Relaxed crystal structures

LiLa4Te5 (I4), relaxed in r2SCAN+rVV10:
{"group": "I4", "cell": {"a": 10.116, "c": 6.423}, "sites": [["Li", "2a", 0, 0, 0], ["La", "8c", 0.0973, 0.3023, 0.5252], ["Te", "2a", 0, 0, 0.5257], ["Te", "8c", 0.0967, 0.2873, 0.0253]]}

TlHf2BTe2 (P-3m1), relaxed in r2SCAN+rVV10:
{"group": "P-3m1", "cell": {"a": 3.583, "c": 12.647}, "sites": [["B", "1a", 0, 0, 0], ["Hf", "2d", "1/3", "2/3", 0.1006], ["Te", "2d", "1/3", "2/3", 0.7388], ["Tl", "1b", 0, 0, 0.5]]}

Hf2BTe2 (P-3m1), no spin, relaxed in r2SCAN+rVV10:
{"group": "P-3m1", "cell": {"a": 3.517, "c": 10.43}, "sites": [["B", "1a", 0, 0, 0], ["Hf", "2d", "1/3", "2/3", 0.1236], ["Te", "2d", "1/3", "2/3", 0.6745]]}

CsW3Te3 (P63/m), relaxed in r2SCAN+rVV10:
{"group": "P6_3/m", "cell": {"a": 10.206, "c": 4.553}, "sites": [["Cs", "2d", "2/3", "1/3", 0.25], ["W", "6h", 0.1597, 0.0218, 0.25], ["Te", "6h", 0.2977, 0.3452, 0.25]]}

TlW3Te3 (P63/m), relaxed in r2SCAN+rVV10:
{"group": "P6_3/m", "cell": {"a": 9.626, "c": 4.546}, "sites": [["Tl", "2d", "2/3", "1/3", 0.25], ["W", "6h", 0.1707, 0.0273, 0.25], ["Te", "6h", 0.3102, 0.3696, 0.25]]}

CsW2ReTe3 (P21/m), relaxed in r2SCAN+rVV10:
{"group": "P2_1/m", "cell": {"a": 10.16, "b": 4.485, "c": 10.263, "beta": 120.29}, "sites": [["Cs", "2e", 0.3348, 0.25, 0.6668], ["Re", "2e", 0.0233, 0.25, 0.1629], ["W", "2e", 0.1364, 0.25, 0.9765], ["W", "2e", 0.8407, 0.25, 0.8622], ["Te", "2e", 0.3444, 0.25, 0.2994], ["Te", "2e", 0.9517, 0.25, 0.6534], ["Te", "2e", 0.7055, 0.25, 0.0521]]}

KTaW2Te3 (P21/m), relaxed in r2SCAN+rVV10:
{"group": "P2_1/m", "cell": {"a": 9.788, "b": 4.626, "c": 9.684, "beta": 120.26}, "sites": [["K", "2e", 0.3404, 0.25, 0.6758], ["Ta", "2e", 0.0356, 0.25, 0.1849], ["W", "2e", 0.1336, 0.25, 0.9682], ["W", "2e", 0.8315, 0.25, 0.8636], ["Te", "2e", 0.3718, 0.25, 0.3028], ["Te", "2e", 0.9263, 0.25, 0.6248], ["Te", "2e", 0.698, 0.25, 0.0669]]}

RbW3Te3 (P63/m), relaxed in r2SCAN+rVV10:
{"group": "P6_3/m", "cell": {"a": 9.925, "c": 4.553}, "sites": [["Rb", "2d", "2/3", "1/3", 0.25], ["W", "6h", 0.1653, 0.0255, 0.25], ["Te", "6h", 0.3026, 0.3573, 0.25]]}

KW3Te3 (Pnma), relaxed in r2SCAN+rVV10:
{"group": "Pnma", "cell": {"a": 9.757, "b": 4.542, "c": 17.694}, "sites": [["K", "4c", 0.494, 0.25, 0.1532], ["W", "4c", 0.1556, 0.25, 0.0095], ["W", "4c", 0.9066, 0.25, 0.0696], ["W", "4c", 0.9377, 0.25, 0.9207], ["Te", "4c", 0.1362, 0.25, 0.1707], ["Te", "4c", 0.6632, 0.25, 0.9778], ["Te", "4c", 0.2011, 0.25, 0.8478]]}

KW3Te3 (R-3), relaxed in r2SCAN+rVV10:
{"group": "R-3", "cell": {"a": 9.95, "c": 13.046}, "sites": [["K", "6c", 0, 0, 0.1502], ["W", "18f", 0.0048, 0.1513, 0.4153], ["Te", "18f", 0.3343, 0.3248, 0.4124]]}
